Relaxed structures from a DFT study of the reaction Al(CH3)3(g) → Al(CH3)2* + CH3* (dissociative adsorption; Al(CH3)2 goes to the N rest atom and CH3 to the Ga adatom) at an adatom and the nearest rest atom (bare Ga and bare N) on clean GaN(000-1)-2×2 with Ga adatoms

They can include metastable forms and reference structures, such as a clean host or a free molecule. Learned potentials proposed many of the starting structures, and made any amorphous part.

A slab (AlC3Ga51H27N51), relaxed in r2SCAN+rVV10 with the first 45 atoms held:
133
Lattice="11.0051 0 0 -5.5026 9.5307 0 0 0 27.5" pbc="T T F"
H 0.884 0.057 6
H 2.359 0.795 6
H 7.762 2.325 6
H 6.386 3.234 6
H 7.861 3.972 6
H 2.26 5.502 6
H 0.884 6.411 6
H 2.359 7.149 6
H -3.243 8.679 6
N 1.834 0 6.337
N 7.337 3.177 6.337
N 1.834 6.354 6.337
H 7.337 0 6.707
H -0.917 1.588 6.707
H 4.586 1.588 6.707
H 1.834 3.177 6.707
H -0.917 4.765 6.707
H 4.585 4.765 6.707
H -3.668 6.354 6.707
H -0.917 7.942 6.707
H 4.585 7.942 6.707
Ga 1.834 0 8.277
Ga 7.337 0 8.277
Ga -0.917 1.588 8.277
Ga 4.586 1.588 8.277
Ga 1.834 3.177 8.277
Ga 7.337 3.177 8.277
Ga -0.917 4.765 8.277
Ga 4.585 4.765 8.277
Ga -3.668 6.354 8.277
Ga 1.834 6.354 8.277
Ga -0.917 7.942 8.277
Ga 4.585 7.942 8.277
N 3.668 0 8.915
N 9.171 0 8.915
N 0.917 1.588 8.915
N 6.42 1.588 8.915
N -1.834 3.177 8.915
N 3.668 3.177 8.915
N 0.917 4.765 8.915
N 6.42 4.765 8.915
N -1.834 6.354 8.915
N 3.668 6.354 8.915
N -4.585 7.942 8.915
N 0.917 7.942 8.915
Ga 3.664 3.185 10.85
Ga 9.168 0.004 10.855
Ga 0.92 1.586 10.855
Ga 6.431 1.59 10.862
Ga 9.166 3.172 10.867
Ga 0.924 4.767 10.867
Ga 6.42 4.761 10.855
Ga 3.663 6.348 10.867
Ga -1.836 6.358 10.855
Ga -4.578 7.944 10.867
Ga 0.918 7.941 10.855
Ga -1.841 9.522 10.862
N 1.832 0.01 11.527
N -0.904 1.589 11.512
N 4.586 1.587 11.455
N 1.831 3.166 11.521
N 7.329 3.184 11.527
N -0.916 4.764 11.469
N 4.596 4.762 11.521
N 7.33 6.343 11.512
N 1.828 6.364 11.518
N -0.906 7.946 11.521
N 4.586 7.941 11.469
N 1.826 9.523 11.521
Ga 4.586 1.588 13.363
Ga -0.917 4.765 13.395
Ga 4.586 7.942 13.395
Ga 1.818 0.025 13.48
Ga -0.895 1.588 13.464
Ga 1.818 3.152 13.475
Ga 7.324 3.203 13.48
Ga 4.615 4.767 13.475
Ga 7.326 6.334 13.464
Ga 1.823 6.373 13.47
Ga -0.887 7.94 13.475
Ga 1.821 9.504 13.475
N 3.683 0.023 14.047
N 9.171 -0.001 14.03
N 6.392 1.588 14.047
N -1.833 3.177 14.031
N 3.682 3.153 14.045
N 0.917 4.765 14.031
N -1.834 6.353 14.03
N 3.669 6.354 14.031
N -4.586 7.942 14.031
N 0.911 1.589 14.265
N 6.423 4.771 14.265
N 0.92 7.937 14.264
Ga 3.71 0.071 15.948
Ga 6.338 1.587 15.948
Ga 3.71 3.106 15.947
Ga -1.783 3.277 15.956
Ga 0.804 4.758 15.956
Ga -1.772 6.26 15.954
Ga 3.732 6.448 15.956
Ga 6.307 7.949 15.956
Ga 3.719 9.429 15.955
Ga 0.907 1.588 16.344
Ga 6.425 4.774 16.344
Ga 0.922 7.933 16.344
N -0.917 4.766 16.635
N 4.586 7.942 16.637
N 7.392 0.105 16.709
N 9.953 1.588 16.744
N 7.392 3.07 16.71
N 1.899 3.277 16.71
N 4.466 4.759 16.709
N 1.902 6.236 16.743
N -3.601 6.47 16.744
N -1.036 7.948 16.71
N -3.603 9.43 16.709
N 4.586 1.589 16.779
Ga 8.245 1.588 17.71
Ga 2.756 4.757 17.71
Ga -2.746 7.95 17.711
Al 4.586 1.591 18.712
H 2.609 0.019 19.179
H 6.939 0.665 19.185
H 6.936 2.523 19.201
H 2.603 3.162 19.203
H 4.21 4.093 19.191
H -1.282 8.622 19.19
C 6.451 1.591 19.527
C 3.653 3.205 19.528
C -1.849 9.504 19.523
H 6.505 1.58 20.619
H 3.635 3.252 20.621
H -1.885 9.456 20.615

A slab (AlC3Ga51H27N51), relaxed in r2SCAN+rVV10 with the first 45 atoms held:
133
Lattice="11.0051 0 0 -5.5026 9.5307 0 0 0 27.5" pbc="T T F"
H 0.884 0.057 6
H 2.359 0.795 6
H 7.762 2.325 6
H 6.386 3.234 6
H 7.861 3.972 6
H 2.26 5.502 6
H 0.884 6.411 6
H 2.359 7.149 6
H -3.243 8.679 6
N 1.834 0 6.337
N 7.337 3.177 6.337
N 1.834 6.354 6.337
H 7.337 0 6.707
H -0.917 1.588 6.707
H 4.586 1.588 6.707
H 1.834 3.177 6.707
H -0.917 4.765 6.707
H 4.585 4.765 6.707
H -3.668 6.354 6.707
H -0.917 7.942 6.707
H 4.585 7.942 6.707
Ga 1.834 0 8.277
Ga 7.337 0 8.277
Ga -0.917 1.588 8.277
Ga 4.586 1.588 8.277
Ga 1.834 3.177 8.277
Ga 7.337 3.177 8.277
Ga -0.917 4.765 8.277
Ga 4.585 4.765 8.277
Ga -3.668 6.354 8.277
Ga 1.834 6.354 8.277
Ga -0.917 7.942 8.277
Ga 4.585 7.942 8.277
N 3.668 0 8.915
N 9.171 0 8.915
N 0.917 1.588 8.915
N 6.42 1.588 8.915
N -1.834 3.177 8.915
N 3.668 3.177 8.915
N 0.917 4.765 8.915
N 6.42 4.765 8.915
N -1.834 6.354 8.915
N 3.668 6.354 8.915
N -4.585 7.942 8.915
N 0.917 7.942 8.915
Ga 3.664 3.183 10.849
Ga 9.169 0.006 10.856
Ga 0.916 1.586 10.855
Ga 6.432 1.59 10.862
Ga 9.167 3.17 10.869
Ga 0.923 4.767 10.867
Ga 6.422 4.761 10.854
Ga -1.837 6.356 10.855
Ga 3.663 6.35 10.868
Ga -4.58 7.944 10.867
Ga 0.919 7.941 10.854
Ga -1.841 9.523 10.861
N 1.831 0.01 11.523
N -0.904 1.588 11.521
N 4.587 1.587 11.458
N 1.83 3.166 11.518
N 7.33 3.185 11.523
N -0.915 4.763 11.473
N 4.596 4.763 11.515
N 7.329 6.344 11.513
N 1.827 6.363 11.52
N -0.906 7.945 11.515
N 4.587 7.942 11.473
N 1.827 9.522 11.517
Ga 4.596 1.588 13.368
Ga -0.92 4.753 13.401
Ga 4.581 7.955 13.401
Ga 1.814 0.029 13.473
Ga -0.902 1.588 13.483
Ga 1.814 3.147 13.468
Ga 7.328 3.202 13.478
Ga 4.619 4.771 13.464
Ga 7.322 6.335 13.466
Ga 1.819 6.373 13.472
Ga -0.884 7.936 13.464
Ga 1.825 9.505 13.472
N 3.679 0.018 14.032
N 6.399 1.588 14.043
N 3.679 3.159 14.032
N 9.168 3.178 14.046
N 0.919 4.758 14.04
N -1.833 6.352 14.022
N 3.67 6.355 14.024
N -4.584 7.947 14.037
N 3.664 9.529 14.047
N 0.917 1.589 14.272
N 6.42 4.769 14.257
N 0.917 7.939 14.258
Ga 3.711 0.054 15.922
Ga 3.713 3.122 15.922
Ga -1.766 6.237 15.939
Ga 3.737 6.473 15.94
Ga 6.424 1.589 15.952
Ga -1.805 3.24 15.994
Ga 0.789 4.755 15.961
Ga 6.292 7.952 15.959
Ga 3.695 9.468 15.996
Ga 6.447 4.739 16.342
Ga 0.941 7.97 16.343
Ga 0.862 1.586 16.364
N -0.925 4.751 16.638
N 4.578 7.958 16.638
N 4.598 1.587 16.692
N 1.917 3.267 16.745
N 4.469 4.767 16.697
N 1.893 6.253 16.712
N -3.609 6.456 16.714
N -1.035 7.94 16.698
N -3.589 9.437 16.739
N 7.382 0.116 16.76
N 9.948 1.589 16.751
N 7.386 3.063 16.754
Ga 2.758 4.799 17.657
Ga -2.746 7.912 17.658
Ga 8.305 1.592 17.929
Al 4.615 1.593 18.526
H 5.311 4.024 19.196
H -0.506 8.648 19.279
C 4.7 3.222 19.61
H -2.157 9.195 19.646
C -1.096 9.501 19.616
H 3.688 3.631 19.777
C 8.13 1.608 19.87
H 7.401 0.862 20.191
H 7.806 2.594 20.203
H 9.086 1.374 20.339
H 5.072 2.977 20.61
H 4.665 0.177 20.659
